Relaxed structures: P4/mmm MnPt(101) on P42/mnm MgF2(101)

2 cells of MnPt(101) on 2 of MgF2(101), with [010] along [10-1]; the film is strained by −0.6% and −2.8% in the plane and +1.9% along its normal. The learned potential PET-MAD placed the film on the substrate, for up to three pairs of terminations. DFT then relaxed up to 6 Å on each side of the interface, with the rest of the substrate held and the rest of the film rigid, and the same atoms of each slab alone.

The interface (64 F, 32 Mg, 24 Mn and 24 Pt atoms), relaxed in r2SCAN+rVV10:
144
Lattice="0 5.495 0 -9.1727 0 0 0 0 46.08" pbc="T T F"
F -8.264 2.258 6.754
F -3.678 2.258 6.754
F -7.792 5.004 6.753
F -3.205 5.004 6.753
Mg -9.043 0.723 7.542
Mg -4.457 0.723 7.542
Mg -7.01 3.471 7.541
Mg -2.424 3.471 7.541
F -5.986 1.837 8.207
F -1.399 1.837 8.207
F -5.483 4.585 8.209
F -0.896 4.585 8.209
F -8.271 0.598 9.332
F -3.684 0.598 9.332
F -7.782 3.345 9.332
F -3.196 3.345 9.332
Mg -6.859 1.75 10.042
Mg -2.273 1.75 10.042
Mg -4.607 4.497 10.042
Mg -0.021 4.497 10.042
F -5.982 0.156 10.807
F -1.395 0.156 10.807
F -5.484 2.903 10.807
F -0.897 2.903 10.807
F -7.784 1.682 11.817
F -3.198 1.682 11.817
F -8.268 4.429 11.817
F -3.682 4.429 11.817
Mg -6.88 0.093 12.582
Mg -2.293 0.093 12.582
Mg -4.586 2.84 12.582
Mg 0 2.84 12.582
F -5.491 1.252 13.346
F -0.905 1.252 13.346
F -5.975 3.999 13.346
F -1.388 3.999 13.346
F -7.784 0.015 14.343
F -3.198 0.015 14.343
F -8.268 2.762 14.343
F -3.682 2.762 14.343
Mg -4.586 1.173 15.108
Mg 0 1.173 15.108
Mg -6.88 3.921 15.108
Mg -2.293 3.921 15.108
F -5.975 2.332 15.873
F -1.388 2.332 15.873
F -5.491 5.08 15.873
F -0.905 5.08 15.873
F -8.268 1.095 16.869
F -3.682 1.095 16.869
F -7.784 3.842 16.869
F -3.198 3.842 16.869
Mg -6.88 2.254 17.634
Mg -2.293 2.254 17.634
Mg -4.586 5.001 17.634
Mg 0 5.001 17.634
F -5.975 0.665 18.399
F -1.388 0.665 18.399
F -5.491 3.413 18.399
F -0.905 3.413 18.399
F -7.784 2.175 19.395
F -3.198 2.175 19.395
F -8.268 4.923 19.395
F -3.682 4.923 19.395
Mg -6.88 0.587 20.16
Mg -2.293 0.587 20.16
Mg -4.586 3.334 20.16
Mg 0 3.334 20.16
F -5.495 1.744 20.929
F -0.909 1.745 20.929
F -5.978 4.494 20.933
F -1.392 4.494 20.933
F -7.787 0.516 21.934
F -3.201 0.515 21.933
F -8.279 3.26 21.934
F -3.693 3.26 21.935
Mg -4.605 1.667 22.702
Mg -0.019 1.667 22.702
Mg -6.884 4.421 22.703
Mg -2.298 4.421 22.703
F -5.5 0.082 23.481
F -0.913 0.082 23.481
F -6 2.825 23.467
F -1.414 2.826 23.467
F -8.264 1.579 24.473
F -3.679 1.58 24.474
F -7.832 4.329 24.469
F -3.246 4.329 24.469
Mg -6.934 2.748 25.233
Mg -2.348 2.748 25.233
Mg -9.151 0.003 25.271
Mg -4.565 0.003 25.271
F -5.91 1.26 25.918
F -1.323 1.26 25.919
F -5.634 4.011 25.917
F -1.048 4.011 25.917
Mn -5.685 1.308 28.001
Mn -1.099 1.309 28.001
Mn -5.673 4.069 28.002
Mn -1.087 4.068 28.003
Pt -8.002 5.44 28.148
Pt -3.416 5.44 28.148
Pt -7.976 2.691 28.159
Pt -3.39 2.691 28.159
Mn -8.475 1.312 30.343
Mn -3.888 1.312 30.343
Pt -6.158 2.689 30.328
Pt -1.571 2.689 30.329
Mn -8.474 4.066 30.344
Mn -3.887 4.067 30.344
Pt -6.167 5.436 30.336
Pt -1.581 5.436 30.336
Mn -6.782 1.316 32.581
Mn -2.196 1.316 32.581
Pt -9.074 2.689 32.605
Pt -4.488 2.689 32.605
Mn -6.782 4.062 32.582
Mn -2.196 4.062 32.582
Pt -9.073 5.437 32.608
Pt -4.487 5.437 32.608
Mn -5.091 1.315 34.843
Mn -0.505 1.315 34.843
Pt -7.384 2.689 34.843
Pt -2.798 2.689 34.843
Mn -5.091 4.063 34.843
Mn -0.505 4.063 34.843
Pt -7.384 5.437 34.843
Pt -2.798 5.437 34.843
Mn -7.958 1.315 37.119
Mn -3.372 1.315 37.119
Pt -5.665 2.689 37.119
Pt -1.079 2.689 37.119
Mn -7.958 4.063 37.119
Mn -3.372 4.063 37.119
Pt -5.665 5.437 37.119
Pt -1.079 5.437 37.119
Mn -6.239 1.315 39.394
Mn -1.652 1.315 39.394
Pt -8.532 2.689 39.394
Pt -3.946 2.689 39.394
Mn -6.239 4.063 39.394
Mn -1.652 4.063 39.394
Pt -8.532 5.437 39.394
Pt -3.946 5.437 39.394

The strained slab of P4/mmm MnPt(101) alone (24 Mn and 24 Pt atoms), relaxed in r2SCAN+rVV10:
48
Lattice="0 5.495 0 -9.1727 0 0 0 0 25.6" pbc="T T F"
Mn -5.745 1.316 7.102
Mn -1.158 1.316 7.102
Mn -5.745 4.063 7.102
Mn -1.158 4.063 7.102
Pt -8.056 2.69 7.234
Pt -3.47 2.69 7.234
Pt -8.056 5.437 7.234
Pt -3.47 5.437 7.234
Mn -8.54 1.316 9.416
Mn -3.953 1.316 9.416
Pt -6.231 2.689 9.437
Pt -1.645 2.689 9.437
Mn -8.54 4.063 9.416
Mn -3.953 4.063 9.416
Pt -6.231 5.437 9.437
Pt -1.645 5.437 9.437
Mn -6.842 1.316 11.684
Mn -2.256 1.316 11.684
Pt -9.133 2.689 11.691
Pt -4.547 2.689 11.691
Mn -6.842 4.063 11.684
Mn -2.256 4.063 11.684
Pt -9.133 5.437 11.691
Pt -4.547 5.437 11.691
Mn -5.154 1.316 13.938
Mn -0.568 1.316 13.938
Pt -7.447 2.689 13.938
Pt -2.861 2.689 13.938
Mn -5.154 4.063 13.938
Mn -0.568 4.063 13.938
Pt -7.447 5.437 13.938
Pt -2.861 5.437 13.938
Mn -8.021 1.316 16.213
Mn -3.435 1.316 16.213
Pt -5.728 2.689 16.213
Pt -1.141 2.689 16.213
Mn -8.021 4.063 16.213
Mn -3.435 4.063 16.213
Pt -5.728 5.437 16.213
Pt -1.141 5.437 16.213
Mn -6.302 1.316 18.489
Mn -1.715 1.316 18.489
Pt -8.595 2.689 18.489
Pt -4.008 2.689 18.489
Mn -6.302 4.063 18.489
Mn -1.715 4.063 18.489
Pt -8.595 5.437 18.489
Pt -4.008 5.437 18.489
